Relaxed surfaces of ThY15N16 (Im-3m)

Miller indices refer to the conventional cell with roughly a = 9.8 Å. A slab's termination, or an adsorbate's site, needn't be the most stable one. Unless it was free, the lattice is the bulk crystal's, which may come from another functional.

A (100) slab with N8ThY7 beyond the crystal's formula (N40Th3Y37), relaxed in r2SCAN:
80
Lattice="9.8315 0 0 0 9.8315 0 0 0 25.4515" pbc="T T F"
Th 0 0 7.726
N 2.44 0 7.899
Y 4.916 0 7.895
N 7.391 0 7.899
N 0 2.44 7.899
Y 2.498 2.498 7.919
N 4.916 2.458 7.925
Y 7.333 2.498 7.919
Y 0 4.916 7.895
N 2.458 4.916 7.925
Y 4.916 4.916 7.907
N 7.373 4.916 7.925
Y 2.498 7.333 7.919
Y 7.333 7.333 7.919
N 0 7.391 7.899
N 4.916 7.373 7.925
N 0 0 10.157
N 4.916 0 10.238
N 2.456 2.456 10.244
N 7.375 2.456 10.244
N 0 4.916 10.238
N 4.916 4.916 10.249
N 2.456 7.375 10.244
N 7.375 7.375 10.244
Y 2.461 0 10.279
Y 7.37 0 10.279
Y 4.916 2.43 10.276
Y 0 2.461 10.279
Y 2.43 4.916 10.276
Y 7.402 4.916 10.276
Y 0 7.37 10.279
Y 4.916 7.402 10.276
Y 0 0 12.726
N 2.443 0 12.726
Y 4.916 0 12.726
N 7.389 0 12.726
N 0 2.443 12.726
Y 2.426 2.426 12.726
N 4.916 2.445 12.726
Y 7.405 2.426 12.726
Y 0 4.916 12.726
N 2.445 4.916 12.726
Th 4.916 4.916 12.726
N 7.387 4.916 12.726
N 0 7.389 12.726
Y 2.426 7.405 12.726
N 4.916 7.387 12.726
Y 7.405 7.405 12.726
Y 2.461 0 15.173
N 4.916 0 15.214
Y 7.37 0 15.173
Y 4.916 2.43 15.176
Y 0 2.461 15.173
N 2.456 2.456 15.207
N 7.375 2.456 15.207
N 0 4.916 15.214
Y 2.43 4.916 15.176
N 4.916 4.916 15.203
Y 7.402 4.916 15.176
Y 0 7.37 15.173
N 2.456 7.375 15.207
Y 4.916 7.402 15.176
N 7.375 7.375 15.207
N 0 0 15.295
Y 2.498 2.498 17.533
N 4.916 2.458 17.526
Y 7.333 2.498 17.533
N 2.458 4.916 17.526
Y 4.916 4.916 17.544
N 7.373 4.916 17.526
Y 2.498 7.333 17.533
Y 7.333 7.333 17.533
N 4.916 7.373 17.526
N 2.44 0 17.552
Y 4.916 0 17.557
N 7.391 0 17.552
N 0 2.44 17.552
Y 0 4.916 17.557
N 0 7.391 17.552
Th 0 0 17.726

A (100) slab with N14Th2Y14 beyond the crystal's formula (N78Th6Y74), relaxed in r2SCAN:
158
Lattice="9.8315 0 0 0 19.663 0 0 0 25.4515" pbc="T T F"
Th 0 9.845 7.748
Th 0 19.609 7.724
Y 4.916 19.514 7.846
N 0 2.461 7.886
Y 2.36 2.523 7.886
Y 7.472 2.523 7.886
N 2.455 4.92 7.912
N 7.376 4.92 7.912
Y 0 4.987 7.909
Y 4.916 5.059 7.886
N 0 7.397 7.92
Y 2.483 7.372 7.946
N 4.916 7.362 7.937
Y 7.349 7.372 7.946
N 2.443 9.827 7.912
Y 4.916 9.845 7.919
N 7.389 9.827 7.912
N 0 12.27 7.912
Y 2.5 12.32 7.935
N 4.916 12.284 7.934
Y 7.331 12.32 7.935
Y 0 14.718 7.903
N 2.459 14.736 7.924
Y 4.916 14.72 7.913
N 7.372 14.736 7.924
Y 2.479 17.124 7.92
Y 7.352 17.124 7.92
N 0 17.205 7.894
N 4.916 17.212 7.907
N 2.436 19.655 7.871
N 7.396 19.655 7.871
N 0 19.655 10.133
Y 2.471 0 10.249
N 4.916 0.001 10.186
Y 7.36 0 10.249
N 2.459 2.46 10.198
N 7.373 2.46 10.198
N 0 4.924 10.239
N 4.916 4.913 10.221
N 0 9.835 10.173
N 0 14.74 10.241
N 4.916 14.744 10.244
N 2.457 17.198 10.232
N 7.375 17.198 10.232
Y 4.916 2.428 10.311
Y 0 2.467 10.294
Y 2.44 4.92 10.272
Y 7.391 4.92 10.272
Y 0 7.38 10.308
N 2.459 7.383 10.262
Y 4.916 7.417 10.308
N 7.372 7.383 10.262
Y 2.462 9.837 10.306
N 4.916 9.832 10.257
Y 7.37 9.837 10.306
Y 0 12.29 10.298
N 2.457 12.285 10.256
Y 4.916 12.259 10.294
N 7.374 12.285 10.256
Y 2.431 14.736 10.284
Y 7.401 14.736 10.284
Y 0 17.188 10.283
Y 4.916 17.212 10.279
N 2.445 0 12.704
N 7.387 0 12.704
N 0 2.442 12.707
Y 2.425 2.426 12.715
N 4.916 2.438 12.673
Y 7.406 2.426 12.715
Y 0 4.916 12.726
N 2.452 4.916 12.726
Th 4.916 4.916 12.726
N 7.38 4.916 12.726
N 0 7.39 12.745
Y 2.425 7.406 12.736
Y 7.406 7.406 12.736
Y 0 9.835 12.749
N 2.445 9.831 12.748
Y 4.916 9.839 12.744
N 7.387 9.831 12.748
N 0 12.274 12.738
Y 2.428 12.256 12.74
N 4.916 12.274 12.742
Y 7.403 12.256 12.74
Y 0 14.747 12.726
N 2.446 14.747 12.726
Th 4.916 14.747 12.726
N 7.386 14.747 12.726
N 0 17.22 12.713
Y 2.428 17.238 12.712
N 4.916 17.22 12.71
Y 7.403 17.238 12.712
Y 0 19.659 12.702
Y 4.916 19.655 12.708
N 4.916 7.394 12.779
Y 4.916 2.414 15.143
Y 0 2.451 15.143
Y 4.916 7.404 15.141
Y 2.462 19.657 15.145
Y 7.37 19.657 15.145
N 4.916 -0.001 15.194
N 2.459 2.449 15.19
N 7.372 2.449 15.19
N 0 4.907 15.212
Y 2.44 4.911 15.18
N 4.916 4.919 15.231
Y 7.391 4.911 15.18
Y 0 7.365 15.158
Y 2.471 9.831 15.202
Y 7.36 9.831 15.202
Y 0 12.306 15.169
N 2.457 12.297 15.219
Y 4.916 12.282 15.172
N 7.375 12.297 15.219
N 0 14.754 15.21
Y 2.431 14.759 15.167
N 4.916 14.75 15.207
Y 7.401 14.759 15.167
Y 0 17.205 15.154
N 2.457 17.209 15.195
Y 4.916 17.235 15.157
N 7.374 17.209 15.195
N 2.459 7.372 15.254
N 7.373 7.372 15.254
N 0 9.839 15.319
N 4.916 9.83 15.265
N 0 19.659 15.279
N 2.443 0.004 17.539
N 7.389 0.004 17.539
N 0 2.435 17.532
Y 2.483 2.459 17.505
N 4.916 2.47 17.514
Y 7.349 2.459 17.505
Y 0 4.845 17.542
N 2.455 4.912 17.54
N 7.376 4.912 17.54
N 4.916 12.282 17.544
Y 2.479 12.37 17.532
Y 7.352 12.37 17.532
Y 0 14.777 17.548
N 2.459 14.759 17.527
Y 4.916 14.775 17.538
N 7.372 14.759 17.527
N 0 17.225 17.539
Y 2.5 17.174 17.516
N 4.916 17.211 17.517
Y 7.331 17.174 17.516
Y 4.916 19.649 17.532
Y 4.916 4.772 17.566
Y 2.36 7.308 17.565
Y 7.472 7.308 17.565
N 0 7.37 17.565
N 2.436 9.84 17.58
N 7.396 9.84 17.58
Y 4.916 9.98 17.606
N 0 12.289 17.558
Th 0 9.885 17.727
Th 0 19.649 17.703

A (100) slab with N6ThY7 beyond the crystal's formula (N38Th3Y37), relaxed in r2SCAN:
78
Lattice="9.8315 0 0 0 9.8315 0 0 0 25.4515" pbc="T T F"
Th 0.037 0 7.744
N 2.451 0 7.912
Y 4.876 0 7.916
N 7.375 0 7.896
N 0.014 2.439 7.884
Y 7.318 2.367 7.902
Y 2.499 2.463 7.946
N 4.921 2.458 7.911
Y 0.136 4.916 7.873
N 2.462 4.916 7.922
Y 4.793 4.916 7.892
N 0.014 7.393 7.884
Y 2.499 7.369 7.946
N 4.921 7.374 7.911
Y 7.318 7.464 7.902
N 0.001 0 10.152
N 4.914 0 10.242
N 7.375 2.46 10.208
N -0.001 4.916 10.206
N 4.921 4.916 10.216
N 7.375 7.372 10.208
Y 2.464 0 10.311
Y 7.369 0 10.309
Y 4.921 2.44 10.28
N 2.457 2.458 10.251
Y 9.827 2.47 10.277
Y 2.434 4.916 10.313
Y 7.406 4.916 10.324
N 2.457 7.373 10.251
Y 4.921 7.391 10.28
Y 9.827 7.361 10.277
Y 0 0 12.726
N 2.442 0 12.732
Y 4.916 0 12.726
N 7.389 0 12.719
N 0 2.447 12.726
Y 2.424 2.428 12.724
Y 7.407 2.428 12.728
N 4.916 2.452 12.726
Y 0 4.916 12.726
Th 4.916 4.916 12.726
N 7.395 4.916 12.689
N 0 7.385 12.726
Y 2.424 7.404 12.724
N 4.916 7.38 12.726
Y 7.407 7.404 12.728
N 2.436 4.916 12.762
Y 2.463 0 15.143
Y 7.368 0 15.14
Y 2.426 4.916 15.127
Y 7.397 4.916 15.138
N 4.917 0 15.21
Y 4.911 2.44 15.171
Y 0.005 2.47 15.175
N 2.457 2.46 15.243
N 7.374 2.458 15.2
N 0.001 4.916 15.245
N 4.911 4.916 15.235
Y 0.005 7.361 15.175
N 2.457 7.372 15.243
Y 4.911 7.391 15.171
N 7.374 7.373 15.2
N -0.001 0 15.3
Y 4.955 0 17.536
N 7.38 0 17.54
Y 2.514 2.367 17.549
N 4.911 2.458 17.541
Y 7.333 2.463 17.506
N 7.37 4.916 17.529
N 4.911 7.374 17.541
Y 7.333 7.369 17.506
Y 2.514 7.464 17.549
N 2.456 0 17.555
N 9.817 2.439 17.567
Y 5.038 4.916 17.56
Y 9.696 4.916 17.579
N 9.817 7.393 17.567
Th 9.794 0 17.708

A (100) slab with N2Y8 beyond the crystal's formula (N34Th2Y38), relaxed in r2SCAN:
74
Lattice="9.8315 0 0 0 9.8315 0 0 0 25.4965" pbc="T T F"
N 0 0 7.925
N 4.916 0 7.903
Y 7.386 0.074 7.911
Y 5.022 2.323 7.901
N 7.386 2.446 7.907
Y 9.758 2.446 7.911
Y 7.509 4.81 7.901
N 0 4.916 7.903
Y 2.323 5.022 7.901
Y 0.074 7.386 7.911
N 2.446 7.386 7.907
Y 4.81 7.509 7.901
Y 2.446 9.758 7.911
N 2.474 0.007 10.233
N 0.007 2.474 10.233
N 4.915 2.459 10.206
N 2.459 4.915 10.206
N 7.373 4.917 10.206
N 4.917 7.373 10.206
N 9.825 7.357 10.233
N 7.357 9.825 10.233
Th 0 0 10.338
Y 4.916 0 10.325
Y 7.353 2.478 10.346
Y 0 4.916 10.325
Y 4.916 4.916 10.329
Y 2.478 7.353 10.346
Y 2.487 2.487 10.374
Y 7.344 7.344 10.374
N 4.916 0 12.748
Y 4.925 2.434 12.725
N 2.458 2.458 12.748
N 7.374 2.458 12.748
N 0 4.916 12.748
Y 2.434 4.925 12.725
N 4.916 4.916 12.67
Y 7.398 4.907 12.725
N 2.458 7.374 12.748
Y 4.907 7.398 12.725
N 7.374 7.374 12.748
N 0 0 12.827
Y 7.349 0.009 12.772
Y 9.822 2.482 12.772
Y 0.009 7.349 12.772
Y 2.482 9.822 12.772
Y 2.429 2.429 15.123
Y 7.403 7.403 15.123
Y 0 0 15.168
Y 4.916 0 15.172
Y 7.394 2.437 15.15
Y 0 4.916 15.172
Th 4.916 4.916 15.158
Y 2.437 7.394 15.15
N 2.457 0.001 15.29
N 7.374 -0.001 15.29
N 4.909 2.442 15.264
N 0.001 2.457 15.29
N 2.442 4.909 15.264
N 7.39 4.922 15.264
N -0.001 7.374 15.29
N 4.922 7.39 15.264
N 4.916 0 17.593
Y 7.239 0.106 17.596
Y 4.99 2.47 17.585
N 7.361 2.47 17.59
Y 9.726 2.593 17.596
Y 7.362 4.842 17.585
N 0 4.916 17.593
N 4.916 4.916 17.572
Y 2.47 4.99 17.585
Y 0.106 7.239 17.596
N 2.47 7.361 17.59
Y 4.842 7.362 17.585
Y 2.593 9.726 17.596

A (100) slab with N8Th2Y14 beyond the crystal's formula (N72Th6Y74), relaxed in r2SCAN:
152
Lattice="13.9038 0 0 0 13.9038 0 0 0 25.4515" pbc="T T F"
Th 0.038 0 7.768
Th 6.914 6.952 7.768
Y 6.737 0 7.875
Y 10.561 0 7.891
N 5.213 1.724 7.918
N 12.148 1.712 7.875
N 1.721 1.754 7.904
Y 0.117 3.446 7.927
Y 3.476 3.476 7.936
Y 6.835 3.506 7.927
Y 10.428 3.476 7.893
N 1.739 5.228 7.918
N 5.23 5.198 7.904
N 8.708 5.24 7.875
Y 0.214 6.952 7.875
Y 10.295 6.952 7.891
N 1.739 8.676 7.918
N 5.23 8.706 7.904
N 8.708 8.664 7.875
Y 3.476 10.428 7.936
Y 6.835 10.398 7.927
Y 10.428 10.428 7.893
Y 0.117 10.458 7.927
N 1.721 12.15 7.904
N 5.213 12.18 7.918
N 12.148 12.192 7.875
Y 3.481 0 7.964
Y 3.471 6.952 7.964
N 0.005 0 10.151
N 6.958 0 10.191
N 10.42 0 10.18
N 0.001 3.481 10.217
N 6.951 3.471 10.217
N 10.428 3.476 10.167
N 6.947 6.952 10.151
N 10.436 6.952 10.18
N 13.898 6.952 10.191
N 0.001 10.423 10.217
N 6.951 10.433 10.217
N 10.428 10.428 10.167
N 3.466 0 10.26
Y 1.753 1.738 10.33
Y 8.692 1.738 10.323
Y 5.188 1.76 10.311
Y 12.169 1.755 10.285
N 3.476 3.476 10.255
Y 1.764 5.192 10.311
Y 5.199 5.214 10.33
Y 8.686 5.197 10.285
Y 12.164 5.214 10.323
N 3.486 6.952 10.26
Y 1.764 8.712 10.311
Y 5.199 8.69 10.33
Y 8.686 8.707 10.285
Y 12.164 8.69 10.323
N 3.476 10.428 10.255
Y 5.188 12.144 10.311
Y 12.169 12.149 10.285
Y 1.753 12.166 10.33
Y 8.692 12.166 10.323
Y 0 0 12.726
Y 3.43 0 12.744
Th 6.952 0 12.726
Y 10.474 0 12.707
N 1.73 1.732 12.743
N 8.7 1.748 12.685
N 12.174 1.732 12.708
Y 0 3.432 12.726
Y 3.476 3.476 12.742
Y 6.952 3.52 12.726
Y 10.428 3.476 12.71
N 5.222 5.219 12.743
N 8.682 5.219 12.708
N 12.156 5.204 12.685
Th 0 6.952 12.726
Y 3.522 6.952 12.744
Y 6.952 6.952 12.726
Y 10.382 6.952 12.707
N 5.222 8.684 12.743
N 8.682 8.684 12.708
N 12.156 8.7 12.685
Y 3.476 10.428 12.742
Y 6.952 10.384 12.726
Y 10.428 10.428 12.71
Y 0 10.472 12.726
N 1.73 12.171 12.743
N 8.7 12.156 12.685
N 12.174 12.171 12.708
N 5.204 1.748 12.767
N 1.748 5.204 12.767
N 1.748 8.7 12.767
N 5.204 12.156 12.767
Y 5.212 1.738 15.128
Y 12.151 1.738 15.121
Y 8.716 1.76 15.141
Y 1.74 5.214 15.128
Y 8.705 5.214 15.121
Y 12.14 5.192 15.141
Y 1.74 8.69 15.128
Y 8.705 8.69 15.121
Y 12.14 8.712 15.141
Y 8.716 12.144 15.141
Y 5.212 12.166 15.128
Y 12.151 12.166 15.121
N 10.437 0 15.192
Y 1.734 1.755 15.166
N -0.001 3.481 15.234
N 6.953 3.471 15.234
N 10.428 3.476 15.197
Y 5.217 5.197 15.166
N 10.418 6.952 15.192
Y 5.217 8.707 15.166
N -0.001 10.423 15.234
N 6.953 10.433 15.234
N 10.428 10.428 15.197
Y 1.734 12.149 15.166
N 3.484 0 15.271
N 6.946 0 15.26
N 13.899 0 15.301
N 3.476 3.476 15.284
N 0.006 6.952 15.26
N 3.468 6.952 15.271
N 6.957 6.952 15.301
N 3.476 10.428 15.284
Y 10.423 0 17.488
N 8.691 1.724 17.534
N 12.182 1.754 17.548
Y 13.787 3.446 17.525
Y 7.068 3.506 17.525
Y 10.428 3.476 17.515
N 8.673 5.198 17.548
N 12.165 5.228 17.534
Y 10.433 6.952 17.488
N 8.673 8.706 17.548
N 12.165 8.676 17.534
Y 7.068 10.398 17.525
Y 10.428 10.428 17.515
Y 13.787 10.458 17.525
N 8.691 12.18 17.534
N 12.182 12.15 17.548
Y 3.343 0 17.56
Y 7.166 0 17.576
N 1.756 1.712 17.576
Y 3.476 3.476 17.559
N 5.196 5.24 17.576
Y 3.609 6.952 17.56
Y 13.689 6.952 17.576
N 5.196 8.664 17.576
Y 3.476 10.428 17.559
N 1.756 12.192 17.576
Th 13.866 0 17.684
Th 6.99 6.952 17.684

A (100) slab with N10Th2Y14 beyond the crystal's formula (N74Th6Y74), relaxed in r2SCAN:
154
Lattice="9.8315 0 0 0 19.663 0 0 0 25.4515" pbc="T T F"
Th 9.799 19.628 7.738
N 2.435 0.059 7.843
Th 9.82 9.856 7.778
N 7.371 0.024 7.854
Y 2.344 2.384 7.869
N 9.82 2.444 7.873
Y 7.464 2.497 7.912
N 7.381 4.946 7.913
Y 9.704 5.01 7.89
Y 5.064 5.095 7.87
N 4.927 7.377 7.93
N 9.826 7.399 7.915
Y 2.502 7.499 7.938
N 2.457 9.813 7.922
N 7.385 9.84 7.929
Y 4.937 9.864 7.948
N 0.001 12.265 7.92
N 4.916 12.295 7.941
Y 4.915 14.591 7.897
N 2.456 14.733 7.909
N 7.371 14.732 7.911
Y 9.83 14.661 7.918
Y 2.355 17.087 7.889
Y 7.466 17.081 7.896
N 9.826 17.181 7.871
Y 4.941 19.641 7.86
Y 7.358 7.437 7.978
Y 2.484 12.299 7.961
Y 7.35 12.301 7.966
N 9.823 19.65 10.117
N 4.912 19.656 10.142
N 2.457 2.469 10.162
N 7.373 2.467 10.199
N 0.001 4.931 10.211
N 4.915 4.92 10.188
N 2.463 7.383 10.239
N 0.004 9.838 10.187
N 0 14.732 10.24
N 4.914 14.749 10.218
N 2.457 17.192 10.184
N 7.37 17.188 10.192
Y 2.469 19.642 10.245
Y 0.001 2.48 10.286
Y 4.906 2.46 10.3
Y 2.436 4.928 10.321
Y 7.394 4.929 10.311
Y 0.009 7.382 10.317
Y 4.915 7.418 10.322
N 7.377 7.393 10.277
Y 2.466 9.848 10.342
N 4.919 9.838 10.275
Y 7.372 9.843 10.345
Y 0.001 12.288 10.33
N 2.46 12.279 10.267
Y 4.918 12.251 10.33
N 7.374 12.283 10.273
Y 2.436 14.732 10.285
Y 7.394 14.731 10.288
Y 4.914 17.204 10.313
Y 9.828 17.179 10.299
Y 7.356 19.652 10.252
Y 4.913 0 12.689
Y 9.829 -0.002 12.686
Y 2.423 2.42 12.702
N 4.914 2.441 12.667
Y 7.403 2.422 12.702
N 9.829 2.444 12.7
Y 0 4.916 12.726
N 2.442 4.916 12.69
Th 4.916 4.916 12.726
Y 2.429 7.41 12.75
Y 7.408 7.412 12.75
Y 2.428 12.263 12.749
Y 0 14.747 12.726
N 2.451 14.747 12.724
Th 4.916 14.747 12.726
N 7.38 14.747 12.727
Y 2.425 17.232 12.701
N 4.914 17.223 12.668
Y 7.404 17.231 12.703
N 9.83 17.217 12.699
N 2.446 19.66 12.678
N 7.381 19.661 12.686
N 7.389 4.915 12.761
N 0.003 7.387 12.752
N 4.917 7.39 12.784
Y 0.003 9.833 12.766
N 2.451 9.833 12.766
Y 4.919 9.832 12.762
N 7.386 9.834 12.773
N 0.002 12.277 12.752
N 4.918 12.271 12.784
Y 7.407 12.263 12.751
Y 4.917 2.413 15.129
Y 9.823 2.449 15.135
Y 2.438 4.903 15.14
Y 7.395 4.904 15.13
Y 4.917 12.291 15.139
Y -0.001 17.207 15.122
Y 4.914 17.244 15.121
Y 7.366 19.646 15.11
Y 2.46 19.651 15.106
N 2.455 2.438 15.174
N 7.368 2.449 15.212
N -0.001 4.901 15.241
Y 4.926 7.371 15.151
Y 9.83 7.352 15.165
Y 2.476 9.843 15.2
Y 7.362 9.852 15.207
Y 0.004 12.316 15.152
N 4.917 14.746 15.234
N 0 14.763 15.212
Y 2.438 14.764 15.164
Y 7.395 14.762 15.167
N 2.457 17.211 15.178
N 7.372 17.215 15.184
N 4.913 19.656 15.176
N 4.916 4.911 15.263
N 2.459 7.364 15.253
N 7.375 7.363 15.29
N 0.009 9.845 15.334
N 4.919 9.839 15.31
N 2.462 12.306 15.259
N 7.375 12.303 15.268
N 9.828 19.656 15.264
N 7.375 0.018 17.529
Y 7.33 2.332 17.513
N 0.006 2.433 17.537
Y 2.473 2.394 17.473
N 4.905 2.455 17.521
N 2.45 4.886 17.539
Y 2.368 7.335 17.54
Y 0.001 14.834 17.533
N 2.46 14.762 17.54
N 7.375 14.761 17.543
Y 2.482 17.193 17.486
N 4.916 17.2 17.51
Y 7.347 17.196 17.491
N 9.83 17.23 17.531
Y 4.895 19.63 17.504
N 2.446 19.654 17.522
Y 4.768 4.736 17.581
Y 0.128 4.821 17.561
N 0.011 7.387 17.579
Y 7.488 7.448 17.582
N 2.461 9.807 17.597
N 7.396 9.773 17.609
Y 4.891 9.854 17.592
N 0.005 12.313 17.58
Y 2.365 12.414 17.555
Y 7.477 12.407 17.563
Y 4.917 14.904 17.554
Th 0.032 9.867 17.713
Th 0.011 19.638 17.673
